Relaxed structures: Pm-3m LaB6(111) on I4/m Ba2CaWO6(101)

2 cells of LaB6(111) on 2 of Ba2CaWO6(101), with [10-1] along [1-1-1]; the film is strained by +1.0% and +1.0% in the plane and −0.7% along its normal. The learned potential PET-MAD placed the film on the substrate, for up to three pairs of terminations. DFT then relaxed up to 6 Å on each side of the interface, with the rest of the substrate held and the rest of the film rigid, and the same atoms of each slab alone.

The interface (60 B, 16 Ba, 8 Ca, 10 La, 48 O and 8 W atoms), relaxed in r2SCAN+rVV10:
150
Lattice="2.9624 5.1322 0 -8.8871 5.1322 0 0 0 44.8" pbc="T T F"
Ca -2.919 1.754 7.036
O -1.496 3.023 7.961
O 1.183 2.422 8.121
O 0.345 5.072 8.074
O -1.655 7.59 8.086
O -5.774 4.977 8.19
Ba -8.71 5.051 8.188
Ba -3.119 5.246 8.305
O -4.398 7.852 8.251
W 0.031 3.427 9.121
W -5.933 3.435 9.181
O -0.244 1.865 10.242
O -4.449 4.07 10.323
O 1.444 4.055 10.277
O -1.266 4.375 10.276
Ba -5.905 6.843 10.349
O -7.19 4.331 10.371
O -3.021 6.987 10.372
Ba -0.035 6.853 10.512
Ca -0.007 0.009 11.642
Ca -2.955 5.131 11.661
Ba -5.925 3.426 12.849
Ba 0 3.426 12.849
O -2.962 3.284 12.95
O -4.605 6.041 12.918
O 1.32 6.041 12.918
O -5.925 8.416 12.95
O -7.321 6.085 12.981
O -1.396 6.085 12.981
W -2.962 1.715 14.058
W -5.925 6.847 14.058
O -1.566 2.477 15.136
O -4.529 7.609 15.136
O -4.282 2.521 15.199
O -5.925 5.278 15.168
O 0 5.278 15.168
O -7.245 7.653 15.199
Ba 0 0.004 15.268
Ba -2.962 5.136 15.268
Ca -5.925 3.425 16.478
Ca 0 3.425 16.478
Ba -2.962 1.714 17.687
Ba -5.925 6.846 17.687
O 0 1.571 17.788
O -1.643 4.329 17.756
O -4.359 4.373 17.819
O 1.566 4.373 17.819
O -2.962 6.704 17.788
O -4.605 9.461 17.756
W 0 0.002 18.897
W -2.962 5.135 18.897
O -1.32 0.808 20.037
O -2.962 3.566 20.006
O -7.491 5.896 19.974
O -4.282 5.941 20.037
O -1.566 5.896 19.974
O -5.925 8.698 20.006
Ba -5.925 3.424 20.106
Ba 0 3.424 20.106
Ca -2.964 1.715 21.295
Ca -5.922 6.846 21.3
Ba -2.937 5.124 22.439
O -1.73 7.767 22.442
O 1.269 2.583 22.556
O -0.078 4.996 22.648
Ba -8.881 5.14 22.594
O -1.431 2.69 22.71
O -6.038 5.03 22.719
O -4.46 7.915 22.744
W -5.889 3.402 23.768
W 0.053 3.405 23.767
O -4.304 4.086 24.601
O 1.454 4.18 24.742
O -2.846 6.837 24.651
Ba 0.073 6.781 24.682
Ba -5.98 6.871 24.718
O 0.048 1.917 24.934
O -1.184 4.195 25.095
O -6.872 4.046 25.244
Ca -2.971 5.123 25.969
La 0.027 3.337 27.144
B -3.059 2.711 27.625
B -6.808 6.417 27.624
B -5.173 6.407 27.631
B -0.917 6.431 27.633
B 0.716 6.426 27.615
B -6.003 7.818 27.619
La -3.209 8.693 27.588
B -8.104 5.694 28.335
B 1.997 5.687 28.333
B -6.025 9.3 28.335
B -3.033 4.156 28.429
B -3.927 5.689 28.433
B -2.154 5.683 28.429
B -0.081 1.072 29.787
B 1.991 4.665 29.786
B -5.123 9.799 29.79
B -3.927 4.665 29.858
B -2.15 4.662 29.852
B -3.042 6.197 29.859
La -5.972 6.873 30.348
La -0.106 6.902 30.355
B -0.074 2.445 30.761
B -5.121 3.977 30.789
B -0.955 3.971 30.782
B 0.808 3.972 30.763
B -3.044 7.578 30.788
B -3.935 9.113 30.763
B -0.956 2.948 32.207
B 0.818 2.945 32.203
B -6.014 4.495 32.209
B -0.07 4.486 32.209
B -3.936 8.092 32.208
B -2.16 8.086 32.22
La -3.04 5.175 32.706
La 2.885 5.175 32.706
B -2.153 2.265 33.177
B -6.017 5.878 33.168
B -0.093 5.878 33.168
B -6.884 7.374 33.169
B -5.115 7.398 33.177
B -0.96 7.374 33.169
B -3.042 2.775 34.618
B -6.888 6.376 34.624
B -5.119 6.377 34.62
B -0.963 6.376 34.624
B 0.806 6.377 34.62
B -6.004 7.907 34.618
La -0.077 3.456 35.023
La -3.039 8.588 35.023
B -3.042 4.167 35.582
B -8.093 5.678 35.586
B -3.915 5.678 35.585
B -2.169 5.678 35.586
B 2.01 5.678 35.585
B -6.004 9.299 35.582
B -0.079 1.04 37.069
B -3.909 4.673 37.064
B -2.174 4.672 37.065
B 2.015 4.673 37.064
B -3.041 6.172 37.069
B -5.136 9.805 37.065
La -6.012 6.881 37.371
La -0.087 6.882 37.371
B -0.076 2.528 37.772
B -5.193 3.928 37.774
B -0.888 3.927 37.768
B 0.732 3.928 37.774
B -3.039 7.66 37.772
B -3.851 9.059 37.768

The strained slab of Pm-3m LaB6(111) alone (60 B and 10 La atoms), relaxed in r2SCAN+rVV10:
70
Lattice="2.9624 5.1322 0 -8.8871 5.1322 0 0 0 24" pbc="T T F"
B -2.21 1.276 6.917
B -3.025 2.682 6.914
B -6.797 6.411 6.914
B -5.173 6.409 6.917
B -0.872 6.41 6.914
B -5.987 7.814 6.914
La -0.053 3.451 7.341
La -3.016 8.584 7.341
B -0.936 0.54 7.658
B -3.02 4.155 7.656
B -8.07 5.671 7.655
B -3.898 5.672 7.658
B -2.146 5.67 7.655
B -5.983 9.287 7.656
B -0.056 1.052 9.119
B -8.058 4.653 9.117
B -3.901 4.654 9.12
B -2.133 4.653 9.117
B 2.024 4.654 9.12
B -3.018 6.184 9.12
La -3.009 1.737 9.691
La -5.971 6.87 9.691
B -0.054 2.428 10.083
B -6.866 3.964 10.08
B -5.091 3.964 10.085
B -0.941 3.964 10.08
B 0.834 3.964 10.085
B -3.016 7.56 10.083
B -0.935 2.941 11.524
B 0.835 2.936 11.526
B -5.978 4.473 11.525
B -0.053 4.473 11.525
B -3.898 8.073 11.524
B -2.128 8.069 11.526
La -3.015 5.16 12.012
La 2.91 5.16 12.012
B -2.128 2.251 12.483
B -5.992 5.864 12.474
B -0.067 5.864 12.474
B -6.859 7.36 12.475
B -5.09 7.383 12.483
B -0.935 7.36 12.475
B -3.017 2.761 13.924
B -6.863 6.361 13.93
B -5.094 6.362 13.926
B -0.938 6.361 13.93
B 0.831 6.362 13.926
B -5.979 7.893 13.924
La -0.051 3.442 14.329
La -3.014 8.574 14.329
B -3.016 4.152 14.888
B -8.068 5.663 14.892
B -3.89 5.664 14.891
B -2.143 5.663 14.892
B 2.035 5.664 14.891
B -5.979 9.284 14.888
B -0.054 1.026 16.375
B -3.884 4.659 16.37
B -2.149 4.658 16.371
B 2.041 4.659 16.37
B -3.016 6.158 16.375
B -5.111 9.79 16.371
La -5.987 6.867 16.677
La -0.062 6.867 16.677
B -0.051 2.514 17.078
B -5.168 3.914 17.08
B -0.863 3.913 17.074
B 0.757 3.914 17.08
B -3.013 7.646 17.078
B -3.826 9.045 17.074
